Relaxed structures: P6/mmm YGa2(0001) on Pca21 HfO2(100)

5 cells of YGa2(0001) on 3 of HfO2(100), with [1-100] along [011]; the film is strained by +2.4% and −1.5% in the plane and −0.4% along its normal. The learned potential PET-MAD placed the film on the substrate, for up to three pairs of terminations. DFT then relaxed up to 6 Å on each side of the interface, with the rest of the substrate held and the rest of the film rigid, and the same atoms of each slab alone.

The interface (30 Ga, 42 Hf, 84 O and 15 Y atoms), relaxed in r2SCAN+rVV10:
171
Lattice="5.0147 5.0371 0 -10.0294 5.0371 0 0 0 43.2" pbc="T T F"
O -5 3.817 6.834
O 0.015 3.817 6.834
O -5 8.854 6.834
O -7.566 6.164 7.02
O -2.552 6.164 7.02
O 2.463 6.164 7.02
Hf -3.812 2.534 7.768
Hf 1.203 2.534 7.768
Hf -3.812 7.571 7.768
Hf -6.237 4.989 7.95
Hf -1.223 4.989 7.95
Hf 3.792 4.989 7.95
O -2.295 3.434 8.637
O 2.72 3.434 8.637
O -2.295 8.472 8.637
O 0.083 1.286 8.885
O -4.932 6.323 8.885
O 0.083 6.323 8.885
O -4.905 3.794 9.424
O 0.11 3.794 9.424
O -4.905 8.831 9.424
O -7.291 5.881 9.762
O -2.277 5.881 9.762
O 2.738 5.881 9.762
Hf -1.196 2.518 10.359
Hf -6.211 7.554 10.359
Hf -1.196 7.554 10.359
Hf -8.851 5.009 10.684
Hf -3.836 5.009 10.684
Hf 1.179 5.009 10.684
O -2.835 3.27 11.255
O 2.18 3.27 11.255
O -2.835 8.307 11.255
O -0.183 1.26 11.676
O -5.198 6.297 11.676
O -0.183 6.297 11.676
O -5.206 3.772 11.983
O -0.191 3.772 11.983
O -5.206 8.809 11.983
O -7.884 5.731 12.47
O -2.869 5.731 12.47
O 2.146 5.731 12.47
Hf -3.849 2.522 12.989
Hf 1.165 2.522 12.989
Hf -3.849 7.559 12.989
Hf -6.18 5.04 13.33
Hf -1.165 5.04 13.33
Hf 3.849 5.04 13.33
O -2.146 3.213 13.848
O 2.869 3.213 13.848
O -2.146 8.25 13.848
O 0.203 1.261 14.385
O -4.812 6.298 14.385
O 0.203 6.298 14.385
O -4.812 3.779 14.544
O 0.203 3.779 14.544
O -4.812 8.816 14.544
O -7.16 5.731 15.082
O -2.146 5.731 15.082
O 2.869 5.731 15.082
Hf -1.165 2.522 15.6
Hf -6.18 7.559 15.6
Hf -1.165 7.559 15.6
Hf -8.864 5.04 15.941
Hf -3.849 5.04 15.941
Hf 1.165 5.04 15.941
O -2.869 3.213 16.459
O 2.146 3.213 16.459
O -2.869 8.25 16.459
O -0.203 1.261 16.997
O -5.218 6.298 16.997
O -0.203 6.298 16.997
O -5.218 3.779 17.156
O -0.203 3.779 17.156
O -5.218 8.816 17.156
O -7.884 5.731 17.693
O -2.869 5.731 17.693
O 2.146 5.731 17.693
Hf -3.849 2.522 18.211
Hf 1.165 2.522 18.211
Hf -3.849 7.559 18.211
Hf -6.18 5.04 18.552
Hf -1.165 5.04 18.552
Hf 3.849 5.04 18.552
O -2.146 3.213 19.071
O 2.869 3.213 19.071
O -2.146 8.25 19.071
O 0.197 1.259 19.589
O -4.827 6.295 19.564
O 0.201 6.292 19.57
O -4.808 3.782 19.791
O 0.2 3.777 19.812
O -4.809 8.823 19.822
O 2.854 5.746 20.316
O -7.186 5.761 20.324
O -2.172 5.758 20.297
Hf -1.188 2.523 20.837
Hf -1.148 7.548 20.822
Hf -6.181 7.55 20.844
Hf -8.844 5.045 21.195
Hf -3.837 5.026 21.164
Hf 1.171 5.032 21.185
O -2.843 3.272 21.725
O -2.788 8.3 21.742
O 2.263 3.312 21.832
O -5.18 6.274 22.115
O -0.203 6.268 22.122
O -0.199 1.252 22.162
O -0.146 3.739 22.465
O -5.248 3.791 22.461
O -5.139 8.778 22.477
O -2.836 5.748 23
O 2.098 5.87 22.952
O -7.933 5.757 23.055
Hf -3.778 7.476 23.431
Hf -3.96 2.561 23.516
Hf 1.093 2.434 23.618
Hf 3.717 4.97 23.564
Hf -1.134 4.919 23.766
Hf -6.207 5.045 23.815
O -2.342 3.352 24.424
O 2.613 3.575 24.475
O -5.104 6.557 24.63
O -0.163 6.404 24.668
O -2.643 8.554 24.695
O -0.211 0.979 24.855
Y -1.425 2.727 26.323
Y -1.065 7.576 26.288
Y -8.795 5.055 26.464
Y 2.068 3.851 26.568
Y -4.958 6.01 26.7
Ga -2.404 5.326 27.972
Ga 1.487 6.401 28.093
Ga -5.499 8.426 28.299
Ga 0.513 2.276 28.503
Ga -4.143 3.679 28.609
Ga -6.544 4.358 28.567
Ga -0.152 4.662 28.639
Ga -3.186 7.645 28.614
Ga -1.228 0.623 28.673
Ga -7.178 6.71 28.715
Y -1.876 2.994 30.518
Y -0.838 6.997 30.514
Y 2.136 4.017 30.57
Y -8.879 4.985 30.576
Y -4.831 5.995 30.574
Ga -1.194 0.625 32.546
Ga -4.202 3.647 32.546
Ga -0.191 4.654 32.546
Ga -7.211 6.669 32.546
Ga -3.2 7.677 32.546
Ga 0.495 2.323 32.553
Ga -6.526 4.338 32.553
Ga -2.514 5.345 32.553
Ga 1.498 6.353 32.553
Ga -5.523 8.367 32.553
Y -1.854 2.985 34.585
Y 2.158 3.992 34.585
Y -8.874 4.999 34.585
Y -4.862 6.007 34.585
Y -0.851 7.014 34.585
Ga -1.196 0.623 36.393
Ga 0.489 2.321 36.385
Ga -4.205 3.645 36.393
Ga -6.531 4.335 36.385
Ga -0.194 4.652 36.393
Ga -2.519 5.343 36.385
Ga 1.492 6.35 36.385
Ga -7.214 6.667 36.393
Ga -3.202 7.674 36.393
Ga -5.528 8.365 36.385

The strained slab of P6/mmm YGa2(0001) alone (30 Ga and 15 Y atoms), relaxed in r2SCAN+rVV10:
45
Lattice="5.0147 5.0371 0 -10.0294 5.0371 0 0 0 23.04" pbc="T T F"
Y -1.878 3.022 6.717
Y 2.134 4.03 6.717
Y -8.899 5.037 6.717
Y -4.887 6.045 6.717
Y -0.875 7.052 6.717
Ga -1.218 0.66 8.521
Ga 0.471 2.362 8.524
Ga -4.227 3.682 8.521
Ga -6.55 4.377 8.524
Ga -0.215 4.69 8.521
Ga -2.538 5.385 8.524
Ga 1.474 6.392 8.524
Ga -7.236 6.705 8.521
Ga -3.224 7.712 8.521
Ga -5.547 8.407 8.524
Y -1.878 3.023 10.606
Y 2.134 4.03 10.606
Y -8.898 5.037 10.606
Y -4.886 6.045 10.606
Y -0.875 7.052 10.606
Ga -1.217 0.663 12.557
Ga 0.471 2.361 12.564
Ga -4.226 3.685 12.557
Ga -6.549 4.376 12.564
Ga -0.214 4.692 12.557
Ga -2.537 5.383 12.564
Ga 1.474 6.391 12.564
Ga -7.235 6.707 12.557
Ga -3.223 7.715 12.557
Ga -5.546 8.405 12.564
Y -1.877 3.022 14.595
Y 2.135 4.03 14.595
Y -8.898 5.037 14.595
Y -4.886 6.045 14.595
Y -0.874 7.052 14.595
Ga -1.22 0.66 16.404
Ga 0.466 2.358 16.396
Ga -4.229 3.683 16.404
Ga -6.554 4.373 16.396
Ga -0.217 4.69 16.404
Ga -2.543 5.381 16.396
Ga 1.469 6.388 16.396
Ga -7.237 6.705 16.404
Ga -3.226 7.712 16.404
Ga -5.551 8.403 16.396

The interface (30 Ga, 42 Hf, 84 O and 15 Y atoms), relaxed in r2SCAN+rVV10:
171
Lattice="5.0147 5.0371 0 -10.0294 5.0371 0 0 0 43.2" pbc="T T F"
O -5 3.817 6.796
O 0.015 3.817 6.796
O -5 8.854 6.796
O -7.566 6.164 6.981
O -2.552 6.164 6.981
O 2.463 6.164 6.981
Hf -3.812 2.534 7.73
Hf 1.203 2.534 7.73
Hf -3.812 7.571 7.73
Hf -6.237 4.989 7.912
Hf -1.223 4.989 7.912
Hf 3.792 4.989 7.912
O -2.295 3.434 8.598
O 2.72 3.434 8.598
O -2.295 8.472 8.598
O 0.083 1.286 8.847
O -4.932 6.323 8.847
O 0.083 6.323 8.847
O -4.905 3.794 9.386
O 0.11 3.794 9.386
O -4.905 8.831 9.386
O -7.291 5.881 9.724
O -2.277 5.881 9.724
O 2.738 5.881 9.724
Hf -1.196 2.518 10.32
Hf -6.211 7.554 10.32
Hf -1.196 7.554 10.32
Hf -8.851 5.009 10.646
Hf -3.836 5.009 10.646
Hf 1.179 5.009 10.646
O -2.835 3.27 11.217
O 2.18 3.27 11.217
O -2.835 8.307 11.217
O -0.183 1.26 11.637
O -5.198 6.297 11.637
O -0.183 6.297 11.637
O -5.206 3.772 11.944
O -0.191 3.772 11.944
O -5.206 8.809 11.944
O -7.884 5.731 12.432
O -2.869 5.731 12.432
O 2.146 5.731 12.432
Hf -3.849 2.522 12.95
Hf 1.165 2.522 12.95
Hf -3.849 7.559 12.95
Hf -6.18 5.04 13.291
Hf -1.165 5.04 13.291
Hf 3.849 5.04 13.291
O -2.146 3.213 13.81
O 2.869 3.213 13.81
O -2.146 8.25 13.81
O 0.203 1.261 14.347
O -4.812 6.298 14.347
O 0.203 6.298 14.347
O -4.812 3.779 14.506
O 0.203 3.779 14.506
O -4.812 8.816 14.506
O -7.16 5.731 15.043
O -2.146 5.731 15.043
O 2.869 5.731 15.043
Hf -1.165 2.522 15.562
Hf -6.18 7.559 15.562
Hf -1.165 7.559 15.562
Hf -8.864 5.04 15.903
Hf -3.849 5.04 15.903
Hf 1.165 5.04 15.903
O -2.869 3.213 16.421
O 2.146 3.213 16.421
O -2.869 8.25 16.421
O -0.203 1.261 16.958
O -5.218 6.298 16.958
O -0.203 6.298 16.958
O -5.218 3.779 17.117
O -0.203 3.779 17.117
O -5.218 8.816 17.117
O -7.884 5.731 17.654
O -2.869 5.731 17.654
O 2.146 5.731 17.654
Hf -3.849 2.522 18.173
Hf 1.165 2.522 18.173
Hf -3.849 7.559 18.173
Hf -6.18 5.04 18.514
Hf -1.165 5.04 18.514
Hf 3.849 5.04 18.514
O -2.146 3.213 19.032
O 2.869 3.213 19.032
O -2.146 8.25 19.032
O -4.822 6.294 19.531
O 0.196 6.295 19.525
O 0.199 1.262 19.572
O 0.217 3.781 19.729
O -4.823 3.776 19.8
O -4.824 8.821 19.785
O -2.163 5.748 20.261
O -7.196 5.763 20.262
O 2.866 5.754 20.277
Hf -1.169 2.524 20.795
Hf -6.181 7.534 20.799
Hf -1.183 7.547 20.808
Hf 1.159 5.058 21.096
Hf -3.814 5.011 21.164
Hf -8.866 5.051 21.158
O -2.824 3.236 21.732
O 2.216 3.319 21.735
O -2.804 8.343 21.683
O -5.161 6.273 22.074
O -0.146 6.311 22.071
O -0.207 1.259 22.209
O -0.209 3.816 22.282
O -5.194 3.791 22.548
O -5.138 8.776 22.471
O -7.833 5.882 22.873
O -2.762 5.853 22.884
O 2.152 5.809 22.962
Hf 1.118 2.542 23.434
Hf -3.93 2.405 23.476
Hf -3.745 7.499 23.461
Hf 3.74 4.863 23.672
Hf -6.24 5.124 23.706
Hf -1.196 4.853 23.776
O 2.708 3.339 24.412
O -2.386 8.616 24.403
O -2.758 3.668 24.479
O -5.086 6.513 24.609
O -0.113 3.419 24.745
O -0.154 6.336 24.663
Ga 0.116 0.323 25.98
Ga -7.605 4.502 26.389
Ga -0.489 2.675 26.531
Ga 3.329 3.641 26.451
Ga -5.875 6.303 26.537
Ga -2.926 3.306 26.551
Ga 0.373 6.557 26.639
Ga -3.581 5.629 26.995
Ga -1.922 7.284 27.103
Ga 1.134 4.311 27.306
Y 1.761 1.773 28.385
Y 2.936 6.077 28.383
Y -4.36 8.086 28.418
Y -5.276 3.979 28.461
Y -1.303 4.882 28.557
Ga 1.129 4.295 30.19
Ga -1.929 7.324 30.346
Ga 0.087 0.263 30.372
Ga -2.931 3.244 30.395
Ga -5.949 6.316 30.378
Ga -3.624 5.601 30.543
Ga -0.573 2.592 30.572
Ga 3.422 3.595 30.555
Ga -7.632 4.609 30.564
Ga 0.399 6.604 30.623
Y 1.744 1.917 32.431
Y -5.277 3.932 32.431
Y -1.265 4.939 32.431
Y 2.747 5.947 32.431
Y -4.274 7.962 32.431
Ga 0.079 0.248 34.484
Ga -0.606 2.581 34.478
Ga -2.93 3.271 34.484
Ga 3.405 3.588 34.478
Ga 1.082 4.278 34.484
Ga -7.627 4.596 34.478
Ga -3.615 5.603 34.478
Ga -5.939 6.293 34.484
Ga 0.397 6.61 34.478
Ga -1.927 7.3 34.484
Y 1.737 1.919 36.365
Y -5.284 3.933 36.365
Y -1.272 4.941 36.365
Y 2.74 5.948 36.365
Y -4.281 7.963 36.365

The strained slab of P6/mmm YGa2(0001) alone (30 Ga and 15 Y atoms), relaxed in r2SCAN+rVV10:
45
Lattice="5.0147 5.0371 0 -10.0294 5.0371 0 0 0 23.04" pbc="T T F"
Ga 0.054 0.238 6.706
Ga -0.622 2.573 6.705
Ga -2.955 3.26 6.709
Ga 3.39 3.581 6.705
Ga 1.057 4.268 6.706
Ga -7.642 4.588 6.699
Ga -3.63 5.595 6.704
Ga -5.964 6.282 6.708
Ga 0.381 6.603 6.702
Ga -1.952 7.29 6.705
Y 1.722 1.908 8.442
Y -5.3 3.924 8.442
Y -1.287 4.933 8.442
Y 2.724 5.938 8.442
Y -4.295 7.954 8.442
Ga 0.06 0.242 10.541
Ga -0.625 2.57 10.499
Ga -2.949 3.264 10.538
Ga 3.386 3.578 10.499
Ga 1.063 4.272 10.542
Ga -7.646 4.585 10.505
Ga -3.634 5.593 10.504
Ga -5.958 6.287 10.537
Ga 0.378 6.6 10.503
Ga -1.946 7.294 10.537
Y 1.724 1.911 12.472
Y -5.296 3.926 12.472
Y -1.285 4.934 12.472
Y 2.727 5.941 12.472
Y -4.294 7.956 12.472
Ga 0.059 0.242 14.524
Ga -0.626 2.575 14.518
Ga -2.95 3.265 14.524
Ga 3.386 3.582 14.518
Ga 1.062 4.272 14.524
Ga -7.646 4.59 14.518
Ga -3.635 5.597 14.518
Ga -5.958 6.287 14.524
Ga 0.377 6.605 14.518
Ga -1.946 7.294 14.524
Y 1.717 1.913 16.405
Y -5.303 3.928 16.405
Y -1.291 4.935 16.405
Y 2.72 5.942 16.405
Y -4.3 7.957 16.405
